Relaxed structures from a DFT study of these cases:
- N on O's site with added F near the interface of amorphous Al2O3 on amorphous InGaZnO4
- N on O's site near the interface of amorphous Al2O3 on amorphous InGaZnO4

They can include metastable forms and reference structures, such as a clean host or a free molecule. Learned potentials proposed many of the starting structures, and made any amorphous part.

A periodic cell (Al52FGa20In20NO157Zn20, charge -1, net moment 1 μB), relaxed in HSE06:
271
Lattice="11 0 0 0 11 0 0 0 25.6374" pbc="T T T"
O 7.587 9.477 0.243
O 0.266 9.91 0.232
Ga 8.297 3.759 0.297
In 2.591 3.953 0.5
Zn 6.853 0.23 0.595
O 5.708 7.192 0.625
Zn 3.609 0.534 0.688
Ga 5.692 5.31 1.083
O 8.991 5.334 1.05
In 10.969 6.126 1.144
In 3.591 7.532 1.059
O 1.396 7.704 1.1
In 9.417 9.082 1.087
O 5.867 3.235 1.173
O 3.839 5.412 1.287
O 3.355 9.758 1.55
O 3.072 2.215 1.622
O 9.072 2.684 1.59
Zn 10.98 2.867 1.618
O 0.407 0.947 1.721
Zn 1.486 9.644 1.808
O 5.613 0.324 2.131
O 0.921 4.446 2.181
O 9.704 7.506 2.515
Ga 5.831 2.08 2.553
O 8.876 10.492 2.608
O 6.403 5.574 2.862
Zn 8.46 5.775 2.909
Ga 10.443 0.288 3.128
O 4.386 7.719 3.066
Ga 2.904 2.001 3.421
In 4.387 9.898 3.395
Zn 8.857 2.813 3.515
O 0.475 9.699 3.49
O 1.143 6.681 3.673
O 7.188 1.921 3.777
O 4.65 2.652 3.882
Ga 10.825 7.935 3.928
Zn 5.045 4.676 4.02
Ga 1.377 4.828 3.962
O 2.976 0.312 4.08
O 9.26 4.531 4.231
Zn 2.963 7.087 4.238
In 6.104 7.375 4.286
O 6.179 9.45 4.323
O 10.118 1.494 4.445
O 1.701 2.958 4.369
In 7.624 10.921 4.37
O 3.237 5.151 4.564
O 7.965 6.942 5.024
Zn 1.701 10.133 4.998
O 3.063 8.793 5.111
Ga 5.702 2.361 5.536
O 6.212 4.148 5.528
Zn 0.117 2.789 5.651
O 10.717 8.059 5.715
O 0.829 4.819 5.84
O 8.92 10.159 5.808
In 8.249 5.024 5.936
O 6.661 0.908 6.041
O 5.132 6.78 6.086
In 2.771 3.961 6.338
O 4.12 2.27 6.562
In 8.777 8.217 6.649
Zn 0.325 6.463 6.681
O 1.001 10.664 6.74
In 3.961 8.246 6.903
In 9.955 0.405 7.091
Zn 2.781 0.862 7.075
O 9.741 2.512 7.128
O 1.482 2.482 7.189
O 9.448 6.251 7.347
O 4.234 10.338 7.278
Zn 5.634 5.343 7.406
O 1.831 7.561 7.567
In 6.439 10.771 7.724
O 7.453 4.451 7.777
O 7.051 8.738 7.751
Ga 0.931 9.164 7.847
O 3.965 4.45 7.977
O 10.198 8.93 8.435
O 8.383 0.365 8.488
In 8.058 2.578 8.522
O 6.031 1.926 8.645
Ga 4.335 2.697 8.601
In 0.254 3.042 8.818
Zn 8.583 5.538 8.998
O 4.232 8.265 8.988
O 3.337 1.089 9.068
Ga 3.91 10.154 9.162
O 10.914 0.967 9.26
O 5.914 6.038 9.319
O 2.004 9.688 9.326
O 9.468 3.866 9.646
Zn 2.275 7.525 9.551
In 6.304 8.091 9.598
O 5.708 10.318 9.774
Zn 1.645 0.499 9.976
Ga 9.963 7.992 10.047
O 1.598 3.913 10.078
O 8.312 7.112 10.176
O 4.388 3.414 10.425
Ga 4.661 5.259 10.404
O 0.433 6.965 10.354
In 9.386 0.249 10.485
Zn 6.096 1.239 10.47
O 8.001 1.789 10.602
O 3.236 6.444 10.758
O 9.765 9.392 11.277
Ga 2.801 3.066 11.415
O 1.956 1.443 11.567
In 0.959 5.359 11.584
In 9.062 3.084 11.746
O 3.438 9.335 11.88
Zn 7.451 6.412 11.958
Ga 4.225 7.459 12.022
O 5.942 8.345 11.985
O 5.363 5.828 12.091
O 5.695 0.982 12.233
O 10.878 3.655 12.329
Zn 5.072 10.245 12.416
O 10.043 1 12.502
O 8.076 4.713 12.486
O 2.554 4.472 12.562
Ga 0.847 1.224 12.979
F 3.881 2.454 13.103
Ga 9.805 8.975 13.096
O 8.331 7.814 13.223
Ga 2.296 9.1 13.335
Zn 4.121 4.839 13.515
O 3.244 7.358 13.549
O 0.528 8.303 13.453
Ga 5.755 2.176 13.602
O 0.302 5.677 13.647
O 7.747 2.295 13.723
Ga 6.715 8.405 13.834
O 1.51 10.751 13.864
Al 0.038 4.006 14.115
N 5.848 4.067 14.136
Al 7.805 4.134 14.132
O 6.236 10.115 14.138
O 0.814 2.404 14.349
O 9.5 10.053 14.558
Al 0.55 7.002 14.683
In 9.219 1.179 14.751
O 9.423 3.733 14.905
O 7.589 5.655 15.099
O 3.048 9.236 15.14
O 5.729 7.538 15.221
O 5.34 1.505 15.355
O 4.045 5.726 15.437
Al 3.575 7.505 15.363
Al 5.823 5.592 15.591
Al 1.886 10.471 15.612
O 1.898 6.772 15.746
O 10.164 7.338 15.704
Al 6.173 10.966 15.666
O 3.034 3.405 15.839
O 0.665 4.266 16.013
Al 9.778 9.081 16.04
Al 1.371 2.515 16.079
Al 2.42 5.059 16.113
O 7.812 0.387 16.216
Al 8.611 6.587 16.202
O 2.225 1.003 16.312
Al 4.569 2.761 16.405
O 8.129 8.365 16.364
O 0.421 9.742 16.387
O 10.509 1.889 16.546
Al 9.79 3.58 16.718
O 5.741 4.109 16.723
O 5.504 9.768 16.788
Al 6.447 8.2 16.92
O 8.979 5.175 17.249
O 8.056 2.877 17.286
O 3.929 7.694 17.305
O 6.744 6.385 17.362
Al 7.257 4.426 17.601
O 2.708 10.196 17.744
Al 7.88 1.207 17.782
Al 4.167 9.343 17.846
O 4.281 1.95 17.927
O 2.471 5.231 17.878
Al 2.618 1.073 18.149
O 1.534 2.603 18.063
Al 0.963 9.616 18.088
Al 2.705 6.897 18.341
O 10.336 3.547 18.527
O 6.47 0.558 18.64
Al 10.872 1.808 18.62
O 1.351 7.975 18.561
O 10.184 9.132 18.596
Al 1.14 4.313 18.693
O 6.671 8.494 18.71
O 0.839 0.233 18.847
O 9.293 0.856 18.776
O 0.124 5.773 18.966
Al 9.448 5.08 19.216
Al 7.193 6.806 19.155
O 7.447 4.781 19.337
O 8.934 6.872 19.326
Al 10.685 7.476 19.293
Al 5.107 1.537 19.468
O 4.527 9.379 19.637
Al 9.473 10.346 19.663
Al 6.359 9.988 19.778
O 3.326 0.923 19.892
O 3.451 6.759 19.942
O 5.98 2.831 20.443
O 1.895 4.247 20.366
O 5.939 6.415 20.362
O 0.447 1.948 20.451
O 7.977 10.163 20.483
Al 0.951 0.234 20.729
Al 4.833 7.793 20.732
Al 6.152 4.65 20.788
O 5.564 0.384 20.872
O 9.748 4.737 20.948
O 2.04 9.787 20.855
Al 3.728 10.498 20.93
O 0.084 7.521 21.022
Al 2.947 5.501 21.062
O 10.412 10.429 21.108
Al 1.302 3.01 21.493
O 6.179 8.812 21.458
O 4.37 4.597 21.639
Al 6.595 1.694 21.802
Al 0.039 5.809 21.799
Al 1.648 8.199 21.777
O 3.598 8.258 22
O 1.806 6.304 22.14
Al 7.587 9.631 22.116
O 8.262 2.362 22.241
O 7.184 4.876 22.304
Al 8.867 4.216 22.395
O 0.996 0.498 22.545
O 2.691 2.474 22.524
O 0.428 3.995 22.632
O 3.85 10.942 22.731
Al 4.144 3.393 22.915
Al 10.596 10.265 22.883
O 6.991 0.122 22.979
O 9.046 9.091 22.983
O 5.616 2.44 23.104
O 9.783 5.96 23.088
Al 2.469 0.865 23.32
O 0.756 8.882 23.278
O 5.034 6.47 23.587
Al 4.149 7.932 23.623
Al 6.577 5.777 23.711
Al 5.345 10.842 23.678
Al 9.281 7.482 23.762
Al 8.701 1.737 23.857
O 9.985 0.537 24.179
O 9.312 3.551 24.192
O 7.583 7.18 24.185
O 5.372 9.148 24.236
Al 0.102 3.923 24.324
O 4.071 3.508 24.679
O 2.83 8.056 24.747
O 2.163 0.528 24.978
Al 5.72 2.672 25.003
Al 1.041 8.401 25.007
O 5.179 0.843 25.133
O 6.693 4.622 25.093
O 7.495 1.964 25.156
O 1.009 5.117 25.217
O 10.264 7.676 25.226
Al 6.566 8.236 25.188
O 0.569 2.558 25.322
Al 0.452 0.737 25.499

A periodic cell (Al52FGa20In20NO157Zn20, charge -2), relaxed in HSE06:
271
Lattice="11 0 0 0 11 0 0 0 25.6374" pbc="T T T"
O 7.591 9.474 0.244
O 0.272 9.909 0.242
Ga 8.307 3.748 0.291
In 2.598 3.949 0.488
Zn 6.849 0.223 0.585
Zn 3.618 0.521 0.679
O 5.725 7.199 0.655
Ga 5.701 5.31 1.079
O 8.996 5.322 1.056
In 10.966 6.125 1.132
In 3.596 7.525 1.067
O 1.398 7.695 1.101
In 9.418 9.075 1.094
O 5.865 3.227 1.172
O 3.847 5.406 1.284
O 3.071 2.21 1.611
O 9.071 2.678 1.598
Zn 10.979 2.868 1.619
O 3.353 9.749 1.55
O 0.406 0.947 1.728
Zn 1.485 9.628 1.82
O 5.596 0.315 2.114
O 0.913 4.455 2.177
Ga 5.819 2.066 2.545
O 9.699 7.495 2.528
O 8.876 10.483 2.614
O 6.407 5.564 2.865
Zn 8.461 5.756 2.912
Ga 10.443 0.279 3.13
O 4.373 7.709 3.076
Ga 2.891 1.99 3.407
In 4.381 9.886 3.398
Zn 8.837 2.797 3.516
O 0.471 9.689 3.501
O 1.155 6.695 3.69
O 7.17 1.901 3.781
O 4.638 2.639 3.875
Ga 10.815 7.925 3.946
Zn 5.042 4.662 4.01
Ga 1.377 4.838 3.95
O 2.961 0.3 4.062
O 9.246 4.51 4.241
O 1.686 2.955 4.347
Zn 2.977 7.085 4.289
In 6.101 7.366 4.291
O 6.185 9.436 4.294
In 7.623 10.902 4.385
O 10.1 1.473 4.455
O 3.234 5.135 4.549
Zn 1.706 10.119 5.009
O 7.94 6.923 5.075
O 3.079 8.798 5.143
Ga 5.695 2.337 5.524
O 6.2 4.13 5.524
Zn 0.087 2.807 5.625
O 10.688 8.036 5.731
O 0.818 4.818 5.824
O 8.919 10.133 5.813
O 6.63 0.874 6.042
In 8.255 4.994 5.963
O 5.084 6.791 6.066
In 2.752 3.932 6.31
O 4.104 2.235 6.546
Zn 0.314 6.451 6.699
In 8.757 8.203 6.705
O 0.98 10.644 6.739
In 3.955 8.245 6.963
In 9.942 0.43 7.051
Zn 2.742 0.841 7.104
O 9.696 2.535 7.1
O 1.448 2.467 7.153
O 4.194 10.331 7.333
Zn 5.619 5.346 7.357
O 9.444 6.211 7.37
O 1.818 7.558 7.582
O 7.425 4.42 7.789
O 7.026 8.755 7.803
In 6.395 10.79 7.774
O 3.951 4.437 7.922
Ga 0.901 9.156 7.865
O 8.378 0.369 8.461
Ga 4.353 2.676 8.54
O 10.18 8.874 8.459
In 7.999 2.549 8.569
O 6.005 1.872 8.674
In 0.191 3.03 8.763
Zn 8.547 5.502 9.023
O 3.284 1.115 9.077
O 4.2 8.276 9.062
O 10.898 0.952 9.202
O 5.863 6.085 9.212
Ga 3.883 10.16 9.233
O 1.965 9.681 9.35
Zn 2.223 7.511 9.576
O 9.426 3.8 9.655
In 6.301 8.112 9.678
O 5.676 10.372 9.81
Zn 1.587 0.484 9.989
O 1.546 3.916 10.011
Ga 9.96 7.932 10.088
O 8.304 7.068 10.179
O 4.384 3.436 10.326
Ga 4.64 5.288 10.305
In 9.342 0.207 10.424
O 0.434 6.909 10.398
Zn 6.021 1.192 10.638
O 7.903 1.738 10.646
O 3.16 6.389 10.778
Ga 2.756 3.027 11.154
O 9.736 9.36 11.266
O 2.078 1.388 11.583
In 1.098 5.336 11.675
In 9.1 3.022 11.756
O 5.376 5.846 11.948
O 5.952 8.302 11.902
O 3.398 9.353 11.931
Zn 7.427 6.398 11.999
Ga 4.23 7.5 11.988
O 10.073 1.032 12.25
O 5.215 1.354 12.332
O 10.947 3.613 12.343
O 8.2 4.727 12.475
O 2.701 4.184 12.55
Ga 0.812 1.198 12.884
Zn 4.497 10.662 12.92
Ga 9.765 8.961 13.097
O 8.256 7.851 13.23
Zn 4.33 4.737 13.303
Ga 2.145 8.948 13.273
O 0.423 8.133 13.402
O 3.197 7.255 13.467
O 7.876 2.227 13.693
O 0.471 5.574 13.7
Ga 6.614 8.506 13.739
O 1.185 10.579 13.676
Ga 5.958 2.188 13.77
Al 0.025 3.936 14.142
Al 7.787 4.16 14.096
O 6.175 10.238 14.091
N 5.875 3.991 14.166
F 3.388 0.471 14.318
O 0.625 2.223 14.394
O 9.459 10.07 14.532
Al 0.531 6.936 14.735
In 9.321 1.181 14.864
O 9.402 3.764 14.931
O 7.54 5.633 15.134
O 2.909 9.12 15.054
O 5.673 7.599 15.152
Al 3.591 7.456 15.297
Al 1.974 10.593 15.318
O 4.038 5.678 15.378
O 5.498 1.532 15.497
Al 5.768 5.344 15.484
O 10.126 7.311 15.707
Al 6.229 10.954 15.709
O 3.025 3.322 15.825
O 1.907 6.728 15.766
O 0.677 4.211 15.987
Al 9.786 9.087 16.026
Al 1.336 2.483 16.126
Al 2.45 5.008 16.072
Al 8.541 6.607 16.231
O 7.875 0.367 16.267
O 8.108 8.398 16.339
O 0.444 9.759 16.28
O 2.059 0.937 16.398
Al 4.602 2.78 16.431
O 10.462 1.916 16.631
Al 9.75 3.608 16.752
O 5.504 9.766 16.777
O 5.668 4.166 16.905
Al 6.415 8.175 16.872
O 8.025 2.918 17.307
O 8.992 5.203 17.277
O 3.958 7.693 17.283
O 6.834 6.431 17.404
Al 7.241 4.487 17.64
Al 7.881 1.243 17.805
O 2.767 10.214 17.838
O 4.246 1.939 17.936
O 2.478 5.212 17.85
Al 4.192 9.332 17.858
Al 1.005 9.655 17.959
O 1.526 2.611 18.091
Al 2.601 1.054 18.165
Al 2.699 6.897 18.279
O 1.359 8.005 18.499
O 10.186 9.155 18.527
O 6.462 0.584 18.644
Al 10.865 1.825 18.64
O 10.34 3.577 18.552
Al 1.15 4.323 18.693
O 6.66 8.531 18.698
O 0.821 0.223 18.849
O 9.278 0.897 18.824
O 0.151 5.799 18.977
Al 9.462 5.119 19.219
Al 7.223 6.873 19.167
Al 10.718 7.518 19.258
O 7.479 4.809 19.378
O 8.963 6.915 19.357
Al 5.091 1.562 19.467
Al 9.499 10.35 19.634
O 4.549 9.395 19.663
Al 6.373 10.016 19.762
O 3.311 0.959 19.937
O 3.443 6.777 19.907
O 5.975 2.858 20.442
O 1.909 4.251 20.367
O 5.953 6.446 20.364
O 0.45 1.942 20.465
O 7.997 10.155 20.466
Al 0.966 0.224 20.716
Al 4.838 7.813 20.717
Al 6.176 4.681 20.778
O 5.578 0.41 20.879
O 2.067 9.79 20.883
Al 3.738 10.522 20.926
O 9.764 4.761 20.95
Al 2.955 5.521 21.038
O 0.113 7.549 21
O 10.426 10.414 21.097
Al 1.315 3.012 21.487
O 6.185 8.826 21.486
O 4.38 4.63 21.644
Al 6.6 1.72 21.788
Al 0.048 5.835 21.774
Al 1.668 8.201 21.77
O 3.61 8.217 22.009
O 1.809 6.302 22.132
Al 7.607 9.642 22.101
O 8.27 2.374 22.233
O 7.203 4.887 22.309
Al 8.889 4.222 22.389
O 1.003 0.491 22.546
O 2.701 2.479 22.531
O 0.424 3.98 22.629
O 3.864 10.939 22.734
Al 4.152 3.41 22.906
Al 10.611 10.261 22.87
O 7.02 0.136 22.983
O 9.056 9.095 22.984
O 5.628 2.458 23.102
O 9.809 5.976 23.087
Al 2.478 0.863 23.313
O 0.763 8.874 23.284
Al 4.161 7.926 23.631
Al 6.597 5.775 23.719
O 5.053 6.468 23.651
Al 5.366 10.836 23.663
Al 8.694 1.722 23.842
Al 9.294 7.49 23.76
O 9.991 0.536 24.178
O 9.316 3.552 24.194
O 7.602 7.176 24.199
O 5.379 9.15 24.247
Al 0.107 3.917 24.318
O 4.08 3.513 24.675
O 2.84 8.056 24.757
O 2.167 0.528 24.975
Al 5.725 2.671 24.996
Al 1.05 8.402 25.009
O 5.188 0.841 25.12
O 6.705 4.62 25.102
O 7.502 1.964 25.154
O 1.015 5.112 25.213
O 10.267 7.678 25.235
Al 6.57 8.228 25.191
O 0.571 2.557 25.33
Al 0.456 0.734 25.496

A periodic cell (Al52FGa20In20NO157Zn20, charge -2), relaxed in HSE06:
271
Lattice="11 0 0 0 11 0 0 0 25.6374" pbc="T T T"
O 7.594 9.474 0.246
O 0.279 9.91 0.239
Ga 8.315 3.757 0.295
In 2.602 3.951 0.496
Zn 6.856 0.224 0.596
O 5.729 7.192 0.649
Zn 3.623 0.532 0.695
Ga 5.704 5.306 1.087
O 9 5.332 1.058
In 10.976 6.126 1.148
In 3.603 7.527 1.064
O 1.406 7.7 1.107
In 9.426 9.08 1.09
O 5.866 3.229 1.176
O 3.849 5.409 1.287
O 3.076 2.216 1.624
O 9.088 2.684 1.588
Zn 10.996 2.866 1.622
O 3.365 9.752 1.551
O 0.418 0.946 1.723
Zn 1.497 9.64 1.815
O 5.609 0.323 2.126
O 0.927 4.449 2.187
O 9.713 7.504 2.522
Ga 5.838 2.075 2.557
O 8.887 10.489 2.606
O 6.41 5.562 2.868
Zn 8.467 5.774 2.917
Ga 10.452 0.284 3.128
O 4.386 7.711 3.07
Ga 2.908 2.001 3.423
In 4.393 9.89 3.399
Zn 8.868 2.809 3.512
O 0.484 9.696 3.493
O 1.156 6.684 3.684
O 7.204 1.911 3.766
O 4.656 2.645 3.886
Ga 10.833 7.933 3.936
Zn 5.047 4.671 4.026
Ga 1.381 4.827 3.968
O 2.979 0.308 4.066
O 9.266 4.526 4.233
Zn 2.979 7.081 4.265
In 6.112 7.369 4.282
O 6.197 9.441 4.299
O 10.126 1.492 4.439
O 1.7 2.953 4.37
In 7.633 10.919 4.374
O 3.239 5.139 4.568
O 7.967 6.929 5.031
Zn 1.715 10.133 5
O 3.079 8.798 5.117
O 6.208 4.139 5.534
Ga 5.687 2.354 5.552
Zn 0.113 2.787 5.659
O 10.713 8.053 5.721
O 0.828 4.818 5.839
O 8.931 10.156 5.804
In 8.268 5.01 5.948
O 6.635 0.889 6.027
O 5.11 6.779 6.06
In 2.762 3.955 6.35
O 4.106 2.264 6.566
Zn 0.324 6.459 6.692
In 8.772 8.216 6.663
O 1.001 10.659 6.731
In 3.972 8.249 6.921
In 9.957 0.411 7.093
Zn 2.77 0.856 7.095
O 9.725 2.515 7.11
O 1.471 2.48 7.194
O 4.222 10.339 7.29
Zn 5.636 5.336 7.373
O 9.45 6.243 7.351
O 1.832 7.557 7.56
O 7.036 8.739 7.747
In 6.427 10.778 7.737
O 7.458 4.437 7.775
Ga 0.921 9.157 7.833
O 3.964 4.444 7.977
O 10.191 8.911 8.428
O 8.376 0.357 8.474
In 8.06 2.573 8.537
O 6.026 1.92 8.647
Ga 4.333 2.691 8.618
In 0.253 3.038 8.84
Zn 8.585 5.519 9.008
O 4.23 8.276 9.002
O 3.327 1.085 9.075
O 10.905 0.948 9.216
O 5.89 6.059 9.236
Ga 3.907 10.155 9.188
O 1.987 9.679 9.315
O 9.471 3.853 9.649
Zn 2.24 7.535 9.557
In 6.308 8.094 9.617
O 5.71 10.334 9.772
Zn 1.624 0.482 9.971
Ga 9.952 7.971 10.046
O 1.61 3.908 10.077
O 8.298 7.101 10.163
Ga 4.639 5.282 10.33
O 0.417 6.939 10.349
O 4.392 3.424 10.418
In 9.385 0.236 10.472
Zn 6.098 1.246 10.499
O 8 1.783 10.587
O 3.216 6.452 10.736
O 9.75 9.37 11.264
Ga 2.815 3.047 11.432
O 1.922 1.444 11.539
In 0.972 5.339 11.602
In 9.051 3.035 11.806
O 3.424 9.363 11.856
O 5.401 5.899 11.966
Zn 7.444 6.387 11.966
Ga 4.229 7.484 11.984
O 5.932 8.403 11.978
O 5.684 1.004 12.262
O 10.892 3.629 12.338
O 10.057 0.972 12.425
Zn 5.069 10.261 12.448
O 2.611 4.488 12.543
O 8.149 4.73 12.498
Ga 0.835 1.213 12.964
F 3.791 2.366 13.093
Ga 9.787 8.965 13.088
O 8.309 7.808 13.222
Ga 2.295 9.087 13.327
Zn 4.267 4.775 13.377
O 3.265 7.381 13.521
O 0.512 8.291 13.453
Ga 5.711 2.191 13.654
O 7.793 2.266 13.664
O 0.309 5.659 13.65
O 1.501 10.738 13.847
Ga 6.692 8.388 13.856
Al 10.997 3.994 14.13
Al 7.722 4.115 14.108
N 5.823 3.981 14.199
O 6.244 10.107 14.154
O 0.727 2.352 14.369
O 9.501 10.07 14.536
Al 0.531 6.99 14.691
In 9.222 1.204 14.78
O 9.383 3.728 14.923
O 3.036 9.225 15.144
O 7.537 5.609 15.156
O 5.7 7.531 15.233
Al 3.609 7.487 15.341
O 5.323 1.449 15.394
O 4.02 5.705 15.409
Al 5.756 5.356 15.502
Al 1.861 10.454 15.594
O 1.898 6.776 15.733
O 10.125 7.323 15.693
Al 6.183 10.945 15.687
O 3.019 3.377 15.851
O 0.656 4.256 15.993
Al 9.753 9.072 16.003
Al 1.362 2.51 16.082
Al 2.424 5.048 16.08
O 7.823 0.398 16.234
Al 8.554 6.582 16.235
O 2.178 0.979 16.315
O 8.103 8.387 16.342
Al 4.601 2.786 16.384
O 0.398 9.725 16.386
O 10.489 1.897 16.589
Al 9.769 3.594 16.732
O 5.508 9.758 16.812
O 5.676 4.159 16.912
Al 6.425 8.169 16.927
O 8.037 2.911 17.306
O 9.011 5.192 17.286
O 3.945 7.689 17.313
O 6.857 6.424 17.441
Al 7.251 4.479 17.642
Al 7.881 1.236 17.79
Al 4.159 9.341 17.847
O 2.7 10.194 17.764
O 4.274 1.938 17.909
O 2.454 5.231 17.857
Al 2.623 1.075 18.133
O 1.534 2.599 18.069
Al 0.953 9.614 18.086
Al 2.708 6.89 18.325
O 10.349 3.557 18.544
Al 10.871 1.813 18.615
O 1.358 7.975 18.566
O 10.193 9.132 18.634
O 6.475 0.578 18.651
Al 1.15 4.31 18.698
O 6.689 8.524 18.733
O 9.285 0.875 18.798
O 0.825 0.227 18.858
O 0.15 5.774 19.029
Al 9.462 5.085 19.239
Al 7.235 6.854 19.197
Al 10.705 7.484 19.323
O 7.487 4.783 19.389
O 8.967 6.883 19.399
Al 5.101 1.557 19.453
O 4.532 9.39 19.645
Al 9.48 10.361 19.674
Al 6.367 10.014 19.771
O 3.323 0.937 19.894
O 3.465 6.758 19.93
O 5.976 2.843 20.448
O 1.933 4.234 20.364
O 5.961 6.433 20.381
O 0.457 1.95 20.462
O 7.981 10.181 20.496
Al 0.958 0.237 20.731
Al 4.842 7.805 20.723
Al 6.178 4.663 20.785
O 5.563 0.399 20.876
O 2.054 9.793 20.875
Al 3.738 10.519 20.923
O 9.769 4.724 20.973
Al 2.965 5.503 21.054
O 0.101 7.536 21.054
O 10.415 10.44 21.124
Al 1.328 3.009 21.491
O 6.179 8.824 21.482
O 4.39 4.615 21.653
Al 6.595 1.702 21.794
Al 0.057 5.808 21.802
Al 1.667 8.2 21.787
O 3.608 8.234 22.008
O 1.824 6.297 22.138
Al 7.597 9.636 22.12
O 8.265 2.361 22.243
O 7.197 4.877 22.318
Al 8.873 4.206 22.4
O 2.715 2.467 22.526
O 1.006 0.5 22.558
O 0.467 3.994 22.64
O 3.862 10.934 22.736
Al 4.159 3.399 22.914
Al 10.61 10.265 22.889
O 7.005 0.127 22.99
O 9.055 9.091 22.992
O 5.63 2.445 23.11
O 9.809 5.958 23.105
Al 2.484 0.862 23.323
O 0.771 8.886 23.293
O 5.05 6.469 23.636
Al 4.161 7.928 23.629
Al 6.593 5.774 23.722
Al 5.358 10.836 23.677
Al 9.297 7.481 23.764
Al 8.698 1.722 23.855
O 9.992 0.535 24.189
O 9.325 3.544 24.191
O 7.601 7.176 24.195
O 5.38 9.146 24.249
Al 0.115 3.924 24.323
O 4.083 3.509 24.681
O 2.842 8.053 24.756
O 2.177 0.529 24.983
Al 5.729 2.668 25.005
Al 1.054 8.401 25.016
O 5.188 0.84 25.132
O 6.71 4.619 25.104
O 7.504 1.962 25.162
O 1.018 5.117 25.225
O 10.274 7.678 25.235
Al 6.575 8.228 25.193
O 0.583 2.559 25.326
Al 0.464 0.737 25.5
